Relaxed structures: Fm-3m LiBr(100) on C2/c CaGa4O7(110)

6 cells of LiBr(100) on 2 of CaGa4O7(110), with [03-1] along [1-12]; the film is strained by +1.7% and −3.0% in the plane and +0.6% along its normal. The learned potential PET-MAD placed the film on the substrate, for up to three pairs of terminations. DFT then relaxed up to 6 Å on each side of the interface, with the rest of the substrate held and the rest of the film rigid, and the same atoms of each slab alone.

The interface (42 Br, 12 Ca, 48 Ga, 42 Li and 84 O atoms), relaxed in r2SCAN+rVV10:
228
Lattice="3.9362 7.8005 0 -7.3011 7.8005 0 0 0 53.76" pbc="T T F"
O -2.356 6.097 6.963
O -4.038 13.897 6.963
Ga -0.853 5.439 7.576
Ga -2.536 13.24 7.576
O -4.722 9.765 7.656
O 0.896 9.765 7.656
O -5.224 6.653 7.899
O 0.395 6.653 7.899
Ca -6.477 8.629 8.076
Ca -0.859 8.629 8.076
O -0.76 3.865 8.438
Ga -3.505 6.284 8.389
Ga 2.114 6.284 8.389
O -2.443 11.666 8.438
Ga -2.488 3.064 8.887
Ga -4.17 10.865 8.887
O -3.587 4.598 9.259
O 2.031 4.598 9.259
O -2.596 7.569 9.314
O 3.022 7.569 9.314
Ga 0.437 3.843 9.908
Ga -1.245 11.643 9.908
O 0.767 2.062 10.071
O -0.915 9.863 10.071
O -2.018 2.489 10.589
O -3.701 10.289 10.589
Ga -3.188 8.533 10.722
Ga 2.43 8.533 10.722
O -0.192 4.8 11.291
O -4.833 7.767 11.271
O 0.786 7.767 11.271
O -1.875 12.601 11.291
Ga -5.997 9.16 11.675
Ga -0.378 9.16 11.675
O -0.354 0.642 12.196
Ga -4.955 6.132 12.181
Ga 0.664 6.132 12.181
O -2.037 8.443 12.196
Ca -1.96 3.85 12.482
Ca -3.643 11.65 12.482
O -3.227 5.764 12.672
O 2.391 5.764 12.672
O -5.411 10.242 12.991
O 0.207 10.242 12.991
Ga -2.146 7.047 13.452
Ga 3.473 7.047 13.452
O -6.036 6.465 13.645
O -0.418 6.465 13.645
O -0.693 3.424 14.358
O -2.376 11.224 14.358
Ga 1.034 2.841 14.551
Ga -0.648 10.642 14.551
O -3.001 7.447 15.012
O 2.618 7.447 15.012
O -3.503 4.124 15.331
O -5.185 11.925 15.331
Ca -4.77 6.039 15.521
Ca 0.849 6.039 15.521
Ga -1.775 3.757 15.822
O -6.376 9.246 15.807
O -0.757 9.246 15.807
Ga -3.458 11.557 15.822
Ga -2.408 8.514 16.342
Ga 3.211 8.514 16.342
O -1.884 2.123 16.747
O -0.92 5.11 16.695
O -3.567 9.924 16.747
O -2.602 12.91 16.695
Ga -5.217 9.184 17.273
Ga 0.402 9.184 17.273
O -4.77 7.409 17.424
O 0.849 7.409 17.424
O -1.96 7.808 17.978
O 3.658 7.808 17.978
Ga -1.513 6.032 18.129
Ga -3.195 13.833 18.129
O -3.163 5.293 18.654
O 2.455 5.293 18.654
O -5.81 10.107 18.706
O -0.192 10.107 18.706
Ga -4.322 6.703 19.06
Ga 1.296 6.703 19.06
Ga -3.272 3.66 19.579
O -0.354 5.971 19.595
Ga -4.955 11.46 19.579
O -2.036 13.771 19.595
Ca -0.278 1.378 19.88
Ca -1.96 9.178 19.88
O -1.545 3.292 20.071
O -3.227 11.093 20.071
O -3.729 7.77 20.39
O 1.89 7.77 20.39
Ga -0.463 4.575 20.851
Ga -2.145 12.376 20.851
O 1.265 3.993 21.043
O -0.418 11.793 21.043
O -6.312 8.752 21.757
O -0.693 8.752 21.757
Ga -4.584 8.17 21.949
Ga 1.034 8.17 21.949
O -1.318 4.974 22.41
O -3.001 12.775 22.41
O -3.503 9.453 22.729
O 2.116 9.453 22.729
Ca -3.087 3.567 22.92
Ca -4.77 11.367 22.92
O -4.679 6.697 23.088
Ga -0.093 1.304 23.211
Ga -1.78 9.061 23.211
O 0.925 6.831 23.27
Ga -0.709 6.026 23.747
Ga -2.408 13.874 23.697
O 0.72 2.658 24.119
O -1.901 7.415 24.109
O -0.921 10.416 24.067
O 3.768 7.487 24.163
Ga -3.551 6.628 24.571
Ga 2.115 6.757 24.71
O -3.04 4.886 24.793
O -4.752 12.783 24.816
O -1.892 13.178 25.307
O -0.269 5.335 25.395
Ga -1.525 11.396 25.447
Ga 0.146 3.561 25.567
O -4.279 7.683 25.829
O -3.187 10.667 25.965
O 1.655 7.58 26.249
O -1.437 2.806 26.298
Ga -2.602 4.307 26.488
Ga -4.241 12.156 26.464
Ga -3.329 8.954 26.697
O -0.354 11.322 26.907
O 1.39 3.518 26.97
O -1.609 8.613 27.149
Ca -5.932 6.805 27.218
Ga 2.286 8.984 27.247
Ca -0.354 6.751 27.303
O -2.148 5.47 27.732
O -3.517 13.103 27.763
Ga -0.634 9.882 27.994
O 0.018 0.95 28.079
O -4.388 8.978 28.197
Ga -5.902 9.962 28.188
O 0.867 8.968 28.433
Li -2.862 5.269 29.383
Li -3.458 12.803 29.533
Li -3.594 8.617 29.895
Br -1.679 10.687 29.989
Li -0.137 0.667 30.109
Br -5.306 6.619 30.186
Li 0.707 8.806 30.347
Br -1.7 3.153 30.438
Br 2.1 6.687 30.445
Br -1.449 7.066 30.41
Br -5.471 10.915 30.359
Li 0.038 5.004 30.8
Br 0.136 0.968 33.027
Br -3.453 8.831 33.032
Li -1.753 2.982 33.086
Li -5.359 6.777 33.053
Li 2.204 6.829 33.128
Li -1.679 6.902 33.133
Br 0.323 8.85 33.107
Br -3.333 12.624 33.109
Br -3.536 4.926 33.175
Br 0.227 4.909 33.255
Li -5.234 10.703 33.288
Li -1.476 10.793 33.254
Li 0.123 1 35.868
Br -1.703 2.95 35.868
Li -3.528 4.9 35.868
Li 0.218 4.9 35.868
Br -5.353 6.85 35.868
Br -1.607 6.85 35.868
Br 2.138 6.85 35.868
Li -3.433 8.8 35.868
Li 0.313 8.8 35.868
Br -5.258 10.751 35.868
Br -1.512 10.751 35.868
Li -3.337 12.701 35.868
Br 0.123 1 38.606
Li -1.703 2.95 38.606
Br -3.528 4.9 38.606
Br 0.218 4.9 38.606
Li -5.353 6.85 38.606
Li -1.607 6.85 38.606
Li 2.138 6.85 38.606
Br -3.433 8.8 38.606
Br 0.313 8.8 38.606
Li -5.258 10.751 38.606
Li -1.512 10.751 38.606
Br -3.337 12.701 38.606
Li 0.123 1 41.344
Br -1.703 2.95 41.344
Li -3.528 4.9 41.344
Li 0.218 4.9 41.344
Br -5.353 6.85 41.344
Br -1.607 6.85 41.344
Br 2.138 6.85 41.344
Li -3.433 8.8 41.344
Li 0.313 8.8 41.344
Br -5.258 10.751 41.344
Br -1.512 10.751 41.344
Li -3.337 12.701 41.344
Br 0.125 0.995 44.036
Br -3.526 4.895 44.036
Br 0.22 4.895 44.036
Br -3.43 8.795 44.036
Br 0.315 8.795 44.036
Br -3.335 12.695 44.036
Li -1.69 2.957 44.124
Li -5.34 6.857 44.124
Li -1.594 6.857 44.124
Li 2.151 6.857 44.124
Li -5.245 10.757 44.124
Li -1.499 10.757 44.124
Li 0.125 1.003 46.601
Li -3.525 4.904 46.601
Li 0.22 4.904 46.601
Li -3.43 8.804 46.601
Li 0.316 8.804 46.601
Li -3.335 12.704 46.601
Br -1.702 2.948 46.841
Br -5.352 6.848 46.841
Br -1.606 6.848 46.841
Br 2.139 6.848 46.841
Br -5.257 10.748 46.841
Br -1.511 10.748 46.841

The strained slab of Fm-3m LiBr(100) alone (42 Br and 42 Li atoms), relaxed in r2SCAN+rVV10:
84
Lattice="3.9362 7.8005 0 -7.3011 7.8005 0 0 0 30.24" pbc="T T F"
Br -1.696 2.956 6.881
Br -5.35 6.845 6.883
Br -1.603 6.848 6.889
Br 2.14 6.85 6.884
Br -5.249 10.746 6.887
Br -1.508 10.755 6.884
Li 0.124 0.997 7.131
Li -3.522 4.888 7.132
Li 0.214 4.896 7.131
Li -3.424 8.811 7.132
Li 0.309 8.792 7.13
Li -3.331 12.709 7.133
Li -1.703 2.956 9.591
Li -5.35 6.855 9.584
Li -1.606 6.851 9.601
Li 2.135 6.855 9.601
Li -5.259 10.749 9.591
Li -1.513 10.758 9.595
Br 0.125 1.001 9.694
Br -3.525 4.895 9.697
Br 0.221 4.901 9.696
Br -3.43 8.798 9.694
Br 0.317 8.802 9.693
Br -3.334 12.701 9.696
Li 0.125 1.002 12.387
Br -1.701 2.952 12.387
Li -3.526 4.902 12.387
Li 0.22 4.902 12.387
Br -5.351 6.852 12.387
Br -1.605 6.852 12.387
Br 2.14 6.852 12.387
Li -3.431 8.802 12.387
Li 0.315 8.802 12.387
Br -5.256 10.752 12.387
Br -1.51 10.752 12.387
Li -3.335 12.702 12.387
Br 0.125 1.002 15.125
Li -1.701 2.952 15.125
Br -3.526 4.902 15.125
Br 0.22 4.902 15.125
Li -5.351 6.852 15.125
Li -1.605 6.852 15.125
Li 2.14 6.852 15.125
Br -3.431 8.802 15.125
Br 0.315 8.802 15.125
Li -5.256 10.752 15.125
Li -1.51 10.752 15.125
Br -3.335 12.702 15.125
Li 0.125 1.002 17.863
Br -1.701 2.952 17.863
Li -3.526 4.902 17.863
Li 0.22 4.902 17.863
Br -5.351 6.852 17.863
Br -1.605 6.852 17.863
Br 2.14 6.852 17.863
Li -3.431 8.802 17.863
Li 0.315 8.802 17.863
Br -5.256 10.752 17.863
Br -1.51 10.752 17.863
Li -3.335 12.702 17.863
Br 0.127 0.996 20.555
Li -1.688 2.958 20.643
Br -3.524 4.896 20.555
Br 0.222 4.896 20.555
Li -5.338 6.859 20.643
Li -1.592 6.859 20.643
Li 2.153 6.859 20.643
Br -3.428 8.797 20.555
Br 0.317 8.797 20.555
Li -5.243 10.759 20.643
Li -1.497 10.759 20.643
Br -3.333 12.697 20.555
Li 0.127 1.005 23.12
Li -3.523 4.905 23.12
Li 0.222 4.905 23.12
Li -3.428 8.806 23.12
Li 0.318 8.806 23.12
Li -3.333 12.706 23.12
Br -1.7 2.95 23.359
Br -5.35 6.85 23.359
Br -1.604 6.85 23.359
Br 2.141 6.85 23.359
Br -5.255 10.75 23.359
Br -1.509 10.75 23.359
